Relaxed point defects in MgHgTe2 (R3m)

Each is one defect in a periodic cell, named by the atoms that it adds and removes. Nearby atoms may have rearranged, and its site needn't be the most stable one. Unless it was free, the lattice is the bulk crystal's, which may come from another functional.

Mg in place of one Te atom (Hg12Mg13Te23, charge -3, atomic moments summing to 0.4 μB), relaxed in r2SCAN+rVV10:
48
Lattice="-9.197 2.6549 -7.4349 -2.2992 -9.2923 -7.4349 -11.4962 1.3275 7.4349" pbc="T T T"
Te -13.799 -5.285 -10.347
Hg -9.345 -7.033 -10.103
Hg -10.761 -4.561 -10.141
Mg -9.118 -5.259 -7.759
Mg -13.854 -5.35 -7.574
Mg -18.409 -5.299 -7.621
Mg -11.478 -1.35 -7.581
Te -11.473 -6.625 -6.728
Te -6.862 -6.592 -6.658
Te -13.8 -2.679 -6.654
Te -9.145 -2.641 -6.654
Te -11.54 1.304 -6.666
Te -16.15 -6.633 -6.611
Te -18.482 -2.713 -6.511
Mg -20.67 -3.987 -5.035
Hg -11.762 -6.796 -3.907
Hg -6.832 -6.504 -3.786
Hg -13.677 -2.72 -3.767
Hg -9.061 -2.678 -3.779
Hg -16.103 1.469 -3.776
Hg -16.336 -6.496 -3.651
Hg -11.51 1.319 -3.682
Hg -4.033 -2.321 -3.411
Te -9.245 -7.807 -2.953
Te -2.296 -4.411 -2.919
Te -11.392 -4.112 -2.946
Te -9.176 -0.02 -2.925
Te -4.975 0.227 -2.92
Te -6.739 -3.891 -2.796
Te -16.056 -3.85 -2.821
Te -18.256 -0.041 -2.82
Te -13.847 -0.023 -2.846
Hg -19.057 -3.045 -2.686
Mg -11.49 -4.009 -0.177
Mg -9.259 -0.031 -0.151
Mg -4.608 0.034 -0.149
Mg -6.959 -4.02 -0.014
Mg -15.985 -3.944 -0.027
Mg -13.828 -0.023 -0.036
Mg -18.304 0.069 -0.026
Te -11.515 -1.381 0.823
Te -6.918 -1.319 0.775
Te -13.686 -5.397 0.86
Te -16.071 -1.317 0.946
Te -18.414 2.791 0.851
Hg -11.491 -1.611 3.784
Te -11.749 1.179 4.479
Mg -11.541 1.304 7.249

Hg in place of one Te atom (Hg13Mg12Te23, charge -2), loosely relaxed in r2SCAN+rVV10:
48
Lattice="-9.197 2.6549 -7.4349 -2.2992 -9.2923 -7.4349 -11.4962 1.3275 7.4349" pbc="T T T"
Te -13.586 -5.236 -10.278
Hg -10.345 -4.387 -9.923
Hg -9.3 -7.181 -9.397
Mg -18.484 -5.322 -7.586
Mg -11.512 -1.294 -7.555
Mg -2.379 -9.231 -7.452
Mg -13.905 -5.321 -7.523
Mg -6.899 -1.389 -7.427
Mg -9.303 -5.35 -7.328
Te -18.365 -2.571 -6.888
Te -16.204 -6.612 -6.596
Te -6.886 -6.591 -6.563
Te -9.246 -2.662 -6.583
Te -13.823 -2.643 -6.646
Te -11.574 1.328 -6.604
Te -11.654 -6.66 -6.501
Hg -20.047 -4.709 -4.527
Hg -18.289 -2.596 -3.981
Hg -13.813 -2.642 -3.797
Hg -16.202 1.315 -3.796
Hg -16.307 -6.666 -3.688
Hg -6.717 -6.615 -3.681
Hg -9.171 -2.614 -3.684
Hg -11.526 1.406 -3.673
Hg -11.622 -6.697 -3.65
Hg -4.241 -2.464 -3.603
Te -9.191 -7.951 -2.926
Te -2.344 -4.34 -2.885
Te -6.798 -3.9 -2.931
Te -9.17 0.08 -2.903
Te -4.916 0.114 -2.873
Te -16.12 -3.979 -2.781
Te -11.54 -3.987 -2.835
Te -18.511 -0.057 -2.83
Te -13.869 0.02 -2.842
Mg -6.845 -3.893 -0.174
Mg -9.309 0.011 -0.119
Mg -4.623 0.058 -0.09
Mg -11.652 -4.007 -0.037
Mg -13.873 0.017 -0.036
Mg -15.988 -4.019 0.068
Te -18.468 2.643 0.718
Te -11.573 -1.333 0.822
Te -6.964 -1.271 0.781
Te -16.101 -1.344 0.856
Te -13.771 -5.365 1.051
Hg -11.722 -1.415 3.704
Te -11.673 1.266 4.619

Hg in place of one Te atom (Hg13Mg12Te23, charge -4), relaxed in r2SCAN+rVV10:
48
Lattice="-9.197 2.6549 -7.4349 -2.2992 -9.2923 -7.4349 -11.4962 1.3275 7.4349" pbc="T T T"
Te -13.73 -5.31 -10.366
Hg -9.232 -7.031 -9.779
Hg -10.773 -4.493 -9.698
Hg -7.507 -4.305 -9.54
Mg -13.843 -5.37 -7.588
Mg -11.458 -1.331 -7.615
Mg -18.475 -5.295 -7.529
Mg -9.182 -5.289 -7.484
Te -16.146 -6.66 -6.66
Te -13.772 -2.675 -6.742
Te -18.366 -2.635 -6.726
Te -11.518 1.307 -6.68
Te -11.544 -6.674 -6.571
Te -6.854 -6.641 -6.598
Te -9.168 -2.596 -6.59
Hg -20.591 -3.764 -4.666
Hg -13.731 -2.784 -3.854
Hg -16.13 1.443 -3.847
Hg -11.69 -6.763 -3.735
Hg -16.271 -6.551 -3.701
Hg -6.807 -6.557 -3.735
Hg -9.085 -2.602 -3.733
Hg -4.11 -2.374 -3.712
Hg -11.522 1.291 -3.712
Te -16.186 -3.835 -3.065
Te -2.299 -4.347 -2.953
Te -18.295 -0.109 -3.021
Te -4.907 0.181 -2.952
Te -9.204 -7.873 -2.894
Te -11.418 -4.044 -2.916
Te -6.712 -3.873 -2.934
Te -13.86 -0.059 -2.913
Te -9.137 0.061 -2.914
Mg -16.068 -3.967 -0.258
Mg -6.912 -3.997 -0.166
Mg -4.572 0.028 -0.178
Mg -18.366 0.083 -0.216
Mg -13.773 -7.95 -0.095
Mg -11.524 -4.061 -0.123
Mg -13.831 -0.029 -0.113
Mg -9.257 -0.026 -0.139
Te -13.851 -5.303 0.716
Te -16.122 -1.332 0.744
Te -6.887 -1.309 0.703
Te -11.532 -1.373 0.772
Te -18.422 2.653 0.801
Hg -11.51 -1.547 3.723
Te -11.707 1.191 4.54

Hg in place of one Te atom (Hg13Mg12Te23, charge -1, atomic moments summing to 0.6 μB), relaxed in r2SCAN+rVV10:
48
Lattice="-9.197 2.6549 -7.4349 -2.2992 -9.2923 -7.4349 -11.4962 1.3275 7.4349" pbc="T T T"
Te -13.606 -5.188 -10.319
Hg -10.382 -4.362 -9.936
Hg -9.299 -7.248 -9.532
Mg -18.427 -5.331 -7.608
Mg -13.888 -5.326 -7.556
Mg -11.522 -1.283 -7.536
Mg -9.305 -5.283 -7.402
Mg -6.898 -1.362 -7.376
Mg -4.516 -5.364 -7.339
Te -18.405 -2.609 -6.791
Te -11.605 -6.658 -6.58
Te -16.172 -6.621 -6.6
Te -6.946 -6.613 -6.641
Te -13.816 -2.665 -6.636
Te -9.247 -2.627 -6.556
Te -11.549 1.339 -6.606
Hg -20.089 -4.642 -4.544
Hg -18.218 -2.557 -3.882
Hg -13.805 -2.643 -3.799
Hg -16.16 1.296 -3.799
Hg -16.303 -6.699 -3.701
Hg -6.781 -6.65 -3.736
Hg -11.601 -6.644 -3.722
Hg -9.137 -2.593 -3.671
Hg -11.554 1.464 -3.697
Hg -4.326 -2.543 -3.633
Te -9.215 -7.959 -2.948
Te -2.345 -4.296 -2.865
Te -6.839 -3.963 -2.88
Te -9.216 0.105 -2.857
Te -4.89 0.058 -2.883
Te -16.101 -4.015 -2.763
Te -11.525 -3.968 -2.823
Te -18.5 -0.017 -2.788
Te -13.844 0.008 -2.83
Mg -6.859 -3.937 -0.108
Mg -9.309 -0.027 -0.074
Mg -4.616 0.007 -0.101
Mg -13.87 -7.876 -0.036
Mg -11.669 -4.013 -0.02
Mg -13.864 0.007 -0.019
Te -18.439 2.705 0.731
Te -11.576 -1.348 0.842
Te -6.957 -1.303 0.788
Te -16.108 -1.352 0.858
Te -13.776 -5.368 1.09
Hg -11.719 -1.391 3.718
Te -11.628 1.298 4.592

Hg in place of one Te atom (Hg13Mg12Te23, charge -3, atomic moments summing to 0.6 μB), relaxed in r2SCAN+rVV10:
48
Lattice="-9.197 2.6549 -7.4349 -2.2992 -9.2923 -7.4349 -11.4962 1.3275 7.4349" pbc="T T T"
Te -13.644 -5.255 -10.317
Hg -9.113 -7.026 -9.948
Hg -10.667 -4.378 -9.905
Hg -7.549 -4.354 -9.585
Mg -18.493 -5.348 -7.562
Mg -11.487 -1.317 -7.58
Mg -13.861 -5.357 -7.548
Mg -9.194 -5.299 -7.501
Te -18.442 -2.679 -6.76
Te -13.81 -2.666 -6.708
Te -11.51 1.32 -6.654
Te -16.159 -6.65 -6.639
Te -11.528 -6.654 -6.632
Te -6.884 -6.659 -6.584
Te -9.207 -2.62 -6.575
Hg -20.584 -3.861 -4.815
Hg -11.566 -6.683 -3.762
Hg -13.802 -2.696 -3.837
Hg -4.24 -2.447 -3.762
Hg -16.117 1.328 -3.831
Hg -16.226 -6.567 -3.688
Hg -6.78 -6.587 -3.726
Hg -9.09 -2.561 -3.716
Hg -11.433 1.366 -3.726
Te -16.246 -3.842 -3.008
Te -18.347 -0.191 -2.983
Te -9.18 -7.963 -2.922
Te -2.302 -4.249 -2.929
Te -11.475 -3.972 -2.927
Te -6.76 -3.902 -2.898
Te -13.783 -0.004 -2.884
Te -9.07 0.119 -2.876
Te -4.832 0.135 -2.932
Mg -16.087 -3.998 -0.198
Mg -18.408 0.043 -0.178
Mg -13.779 -7.949 -0.121
Mg -11.582 -4.043 -0.135
Mg -6.948 -4.01 -0.122
Mg -13.83 -0.02 -0.071
Mg -9.265 -0.031 -0.108
Mg -4.584 0.002 -0.148
Te -16.133 -1.343 0.741
Te -6.911 -1.335 0.733
Te -13.863 -5.323 0.77
Te -11.536 -1.373 0.795
Te -18.445 2.627 0.794
Hg -11.502 -1.483 3.744
Te -11.608 1.259 4.509

One interstitial Mg atom (Hg24Mg25Te48, charge +2), relaxed in r2SCAN+rVV10:
97
Lattice="13.7954 7.9648 0 13.7954 -7.9648 0 -4.5985 5.3099 -14.8699" pbc="T T T"
Mg 9.261 -2.619 -14.825
Mg 2.283 1.329 -14.827
Mg 6.889 1.334 -14.83
Mg 11.497 1.322 -14.818
Mg 16.08 1.315 -14.832
Mg -0.001 5.306 -14.818
Mg 4.597 5.297 -14.83
Mg 9.19 5.29 -14.824
Mg 13.785 5.307 -14.833
Mg 18.329 5.341 -14.82
Mg 6.893 9.216 -14.82
Mg 11.497 9.277 -14.831
Te 20.693 3.979 -14.052
Te 4.589 0.012 -14.026
Te 9.188 0.013 -14.021
Te 13.787 -0.01 -14.023
Te -2.292 3.963 -14.023
Te 2.297 3.979 -14.022
Te 6.892 3.979 -14.018
Te 11.493 3.975 -14.023
Te 16.077 3.968 -14.03
Te 9.203 7.947 -14.025
Te 4.58 7.951 -14.026
Te 13.791 7.956 -14.028
Hg 4.534 0.022 -11.198
Hg 9.224 0.012 -11.189
Hg 13.787 -0.013 -11.19
Hg -2.272 3.99 -11.192
Hg 2.291 3.981 -11.185
Hg 6.889 3.969 -11.188
Hg 11.488 3.966 -11.187
Hg 16.042 3.998 -11.205
Hg 4.589 7.903 -11.199
Hg 9.181 7.89 -11.198
Hg 13.78 7.957 -11.198
Hg 20.684 3.981 -10.781
Te 18.332 2.614 -10.257
Te 9.238 10.57 -10.25
Te 6.881 -1.269 -10.245
Te 11.494 -1.337 -10.23
Te 0.001 2.639 -10.227
Te 13.784 2.639 -10.227
Te 4.591 2.656 -10.227
Te 9.19 2.655 -10.219
Te 2.284 6.627 -10.221
Te 6.886 6.618 -10.213
Te 11.496 6.622 -10.227
Te 16.075 6.629 -10.222
Mg 18.364 2.641 -7.46
Mg 6.879 -1.325 -7.443
Mg 11.475 -1.348 -7.45
Mg 16.081 -1.341 -7.435
Mg 4.581 2.643 -7.447
Mg 9.152 2.64 -7.435
Mg 13.797 2.635 -7.445
Mg -0.03 2.661 -7.445
Mg 22.986 2.656 -7.45
Mg 6.863 6.606 -7.428
Mg 11.479 6.623 -7.446
Mg 16.088 6.602 -7.439
Te 9.173 -2.661 -6.614
Te 13.775 -2.659 -6.608
Te 2.269 1.306 -6.632
Te 6.865 1.316 -6.592
Te 11.475 1.327 -6.637
Te 16.086 1.311 -6.602
Te 20.686 1.314 -6.638
Te 4.57 5.286 -6.596
Te 9.183 5.3 -6.61
Te 13.774 5.294 -6.611
Te 18.389 5.289 -6.613
Te 11.478 9.275 -6.609
Hg 11.518 1.003 -3.87
Hg 2.618 1.508 -3.88
Hg 20.428 1.501 -3.866
Hg 13.773 -2.665 -3.804
Hg 18.38 -2.665 -3.783
Hg 9.194 -2.637 -3.802
Hg 6.888 1.319 -3.778
Hg 16.109 1.317 -3.795
Hg 25.297 1.448 -3.812
Hg 9.086 5.246 -3.808
Hg 13.901 5.247 -3.814
Hg 18.378 5.295 -3.805
Te 11.481 -3.939 -2.759
Te 16.069 -3.945 -2.755
Te 4.624 -0.043 -2.755
Te 9.167 0 -2.76
Te 13.845 -0.023 -2.757
Te 18.382 -0.031 -2.764
Te 22.943 0.024 -2.798
Te 11.492 3.925 -2.799
Te 16.129 3.949 -2.759
Te 6.85 3.954 -2.756
Te 20.701 4.032 -2.761
Te 13.844 7.989 -2.804
Mg 11.504 6.638 -2.031

One Hg vacancy (Hg23Mg24Te48, charge -2), relaxed in r2SCAN+rVV10:
95
Lattice="13.7954 7.9648 0 13.7954 -7.9648 0 -4.5985 5.3099 -14.8699" pbc="T T T"
Te 4.594 0.017 -14.059
Te 2.314 3.971 -14.051
Te 9.184 0.011 -14.046
Te 13.801 0 -14.028
Te -2.293 3.981 -14.024
Te 6.891 3.979 -14.046
Te 11.5 3.98 -14.009
Te 16.098 3.984 -14.015
Te 20.695 3.982 -14.027
Te 4.599 7.947 -14.038
Te 9.197 7.963 -14.019
Te 13.805 7.97 -14.036
Hg 4.613 0.002 -11.233
Hg 9.185 -0.002 -11.196
Hg 13.787 -0.009 -11.178
Hg -2.3 3.984 -11.176
Hg 2.312 3.97 -11.223
Hg 6.894 3.979 -11.215
Hg 11.491 3.986 -11.161
Hg 16.096 3.98 -11.167
Hg 20.703 3.991 -11.177
Hg 4.596 7.952 -11.19
Hg 9.197 7.979 -11.17
Hg 13.809 7.971 -11.188
Te 6.891 -1.322 -10.204
Te 11.488 -1.323 -10.21
Te 4.603 2.648 -10.202
Te 18.402 2.645 -10.21
Te 0.008 2.66 -10.204
Te 9.191 2.653 -10.201
Te 13.796 2.651 -10.194
Te 2.298 6.625 -10.208
Te 6.902 6.631 -10.203
Te 11.505 6.647 -10.199
Te 16.108 6.642 -10.206
Te 9.201 10.624 -10.196
Mg 6.995 -1.388 -7.381
Mg 11.385 -1.389 -7.387
Mg 16.062 -1.348 -7.397
Mg 4.629 2.63 -7.395
Mg 9.198 2.628 -7.389
Mg 13.764 2.633 -7.384
Mg -0.02 2.667 -7.392
Mg 18.411 2.661 -7.395
Mg 22.991 2.771 -7.374
Mg 16.12 6.624 -7.396
Mg 6.899 6.662 -7.394
Mg 11.494 6.676 -7.386
Te 13.766 -2.648 -6.553
Te 2.298 1.328 -6.58
Te 16.096 1.323 -6.582
Te 20.707 1.338 -6.554
Te 4.596 5.304 -6.588
Te 9.2 5.305 -6.581
Te 13.794 5.309 -6.583
Te 18.41 5.311 -6.557
Te 6.907 1.302 -6.545
Te 11.489 1.299 -6.545
Te 11.483 9.314 -6.544
Te 9.191 -2.656 -6.398
Hg 13.602 -2.752 -3.652
Hg 18.389 -2.662 -3.727
Hg 2.348 1.313 -3.714
Hg 16.079 1.312 -3.717
Hg 20.695 1.523 -3.654
Hg 18.564 5.202 -3.658
Hg 9.207 5.35 -3.713
Hg 13.788 5.311 -3.72
Hg 7.1 1.235 -3.643
Hg 11.317 1.21 -3.643
Hg 25.317 1.554 -3.637
Te 11.158 -3.78 -2.879
Te 9.204 -0.384 -2.874
Te 21.002 4.156 -2.885
Te 16.05 -3.963 -2.803
Te 4.641 -0.02 -2.803
Te 13.78 -0.014 -2.793
Te 18.43 0.014 -2.796
Te 23.005 0.036 -2.8
Te 11.492 3.934 -2.8
Te 6.906 3.953 -2.801
Te 16.125 3.998 -2.8
Te 13.778 7.989 -2.8
Mg 11.499 -3.979 -0.142
Mg 9.2 0.001 -0.139
Mg 20.682 3.976 -0.149
Mg 16.096 -3.985 -0.016
Mg 0.007 0.003 -0.011
Mg 4.613 -0.007 -0.025
Mg 13.793 -0.005 -0.015
Mg 18.393 0 -0.01
Mg 22.994 0.013 -0.023
Mg 6.905 3.986 -0.014
Mg 11.493 3.981 -0.013
Mg 16.095 3.978 -0.013
